Relaxed surfaces of Ca4Ni2RuC5 (C2)

Miller indices refer to the conventional cell with roughly a = 11.0 Å, b = 3.9 Å, c = 9.7 Å, beta = 112.6°. A slab's termination, or an adsorbate's site, needn't be the most stable one. Unless it was free, the lattice is the bulk crystal's, which may come from another functional.

A (001) slab (10 C, 8 Ca, 4 Ni and 2 Ru atoms), relaxed in r2SCAN:
24
Lattice="3.9112 0 0 -1.9556 5.5185 0 0 0 31.0234" pbc="T T F"
C -0.003 2.106 7.627
Ca 1.939 5.1 7.729
C 0.002 3.245 8.208
Ni -0.036 4.5 9.544
Ca 1.954 2.109 9.553
Ru -1.876 5.512 11.033
C 0.165 5.51 11.052
Ni 1.914 1.055 12.52
Ca -0.009 3.387 12.493
C 1.949 2.279 13.829
C 1.943 3.353 14.54
Ca -0.017 0.355 14.573
C 1.943 0.351 16.483
Ca -0.017 3.35 16.45
C 1.949 1.426 17.194
Ca -0.009 0.318 18.531
Ni 1.914 2.649 18.503
Ru 0.08 3.711 19.99
C 2.121 3.714 19.972
Ca 1.954 1.596 21.47
Ni 1.92 4.723 21.479
C 0.002 0.46 22.815
Ca -0.016 4.124 23.294
C -0.003 1.598 23.397

A (100) slab (15 C, 12 Ca, 6 Ni and 3 Ru atoms), relaxed in r2SCAN:
36
Lattice="3.9112 0 0 0 9.6796 0 0 0 30.3773" pbc="T T F"
Ca 3.841 7.687 7.926
C 1.7 0.328 8.438
Ca 3.765 2.125 9.028
C 1.863 8.895 9.057
Ni 1.912 7.18 9.689
C 2.101 5.371 9.884
Ru 0.057 5.398 10.081
Ni 1.88 3.642 10.453
C 1.966 1.986 11.143
Ca 0.029 8.913 11.162
C 2.008 0.946 11.901
Ca 1.993 5.986 12.53
Ca 0.012 2.839 12.656
C 0.039 7.876 13.446
C 0.041 6.785 14.126
Ca 1.986 9.641 14.211
Ni 3.907 5.101 14.745
C 0.219 3.343 15.189
Ru 2.083 3.343 15.189
Ni 3.907 1.585 15.632
Ca 1.986 6.725 16.166
C 0.041 9.581 16.252
C 0.039 8.49 16.932
Ca 0.012 3.847 17.721
Ca 1.993 0.7 17.847
C 2.008 5.741 18.476
C 1.966 4.701 19.234
Ca 0.029 7.453 19.216
Ni 1.88 3.044 19.924
Ru 0.057 1.289 20.296
C 2.101 1.316 20.493
Ni 1.912 9.186 20.688
Ca 3.765 4.561 21.349
C 1.863 7.471 21.32
C 1.7 6.358 21.939
Ca 3.841 8.679 22.451

A (201) slab (15 C, 12 Ca, 6 Ni and 3 Ru atoms), relaxed in r2SCAN:
36
Lattice="3.9112 0 0 1.9556 12.8467 0 0 0 25.8118" pbc="T T F"
Ca 3.902 2.92 7.644
Ca 3.926 11.873 7.839
C 1.96 5.271 8.657
C 1.946 3.989 8.767
Ni 1.971 7.066 8.799
C 1.965 8.903 8.919
C 3.899 0.869 9.016
Ru 3.925 8.881 9.286
Ni 1.975 10.668 9.388
C 1.964 12.472 9.367
Ca 3.922 5.529 10.367
Ca 1.952 2.131 10.554
Ca 3.937 11.468 11.364
Ca 1.967 8.318 11.672
C 3.931 1.364 12.358
Ni 3.881 3.155 12.477
C 0.033 0.092 12.563
Ru 2.058 4.923 12.906
C 4.101 4.923 12.906
C 3.944 9.754 13.249
Ni 3.881 6.69 13.335
C 3.931 8.481 13.454
Ca 1.967 1.528 14.14
Ca 1.982 11.224 14.448
Ca 1.952 7.714 15.258
Ca 3.922 4.317 15.445
C 3.92 10.22 16.445
Ni 3.93 12.024 16.423
Ru 3.925 0.965 16.526
C 3.899 8.976 16.796
C 1.965 0.942 16.892
Ni 1.971 2.779 17.013
C 1.946 5.856 17.045
C 1.96 4.575 17.154
Ca 1.97 10.819 17.973
Ca 3.902 6.926 18.168

A (111) slab (20 C, 16 Ca, 8 Ni and 4 Ru atoms), relaxed in r2SCAN with the first 19 atoms held:
48
Lattice="5.8547 0 0 2.1855 10.2086 0 0 0 27.7225" pbc="T T F"
Ni 3.599 5.889 11.628
Ca 2.912 0.399 12.039
Ca 2.276 8.477 12.071
C 2.53 4.525 12.214
Ni 1.608 2.962 12.434
C 0.441 1.636 12.742
C 5.287 0.835 12.766
Ca 4.592 3.51 13.385
Ru 1.907 5.374 13.754
Ca 5.139 7.153 13.969
C 3.433 9.03 14.618
C 4.446 9.824 14.581
Ni 2.293 7.667 14.858
Ca 4.639 0.047 15.3
Ca 1.605 2.177 15.268
C 7.078 6.304 15.443
Ni 6.156 4.74 15.664
C 3.981 2.613 15.995
C 4.989 3.414 15.971
Ca 1.875 3.845 7.796
C 5.929 5.649 8.194
C 6.874 6.511 8.297
Ni 4.855 4.216 8.456
C 3.932 2.738 8.934
Ca 3.504 6.742 9.027
Ca 6.409 8.897 9.03
Ni 2.948 1.247 9.188
C 3.943 10.107 9.374
C 2.937 9.344 9.603
Ca 5.954 1.765 10.184
Ru 3.163 3.626 10.452
Ca 6.413 5.397 10.818
C 4.723 7.266 11.409
C 5.724 8.082 11.384
Ca 3.315 5.285 16.621
Ru 6.54 7.108 17.061
Ca 3.776 8.92 17.265
C 0.89 1.355 17.651
C 5.732 0.608 17.885
Ni 6.77 9.458 18.142
Ca 3.231 1.707 18.418
Ca 6.209 3.936 18.361
C 5.761 7.997 18.697
Ni 4.852 6.406 18.945
C 2.813 4.135 19.099
C 3.741 5.011 19.2
Ca 2.083 7.026 19.764
Ru 4.969 8.826 20.059
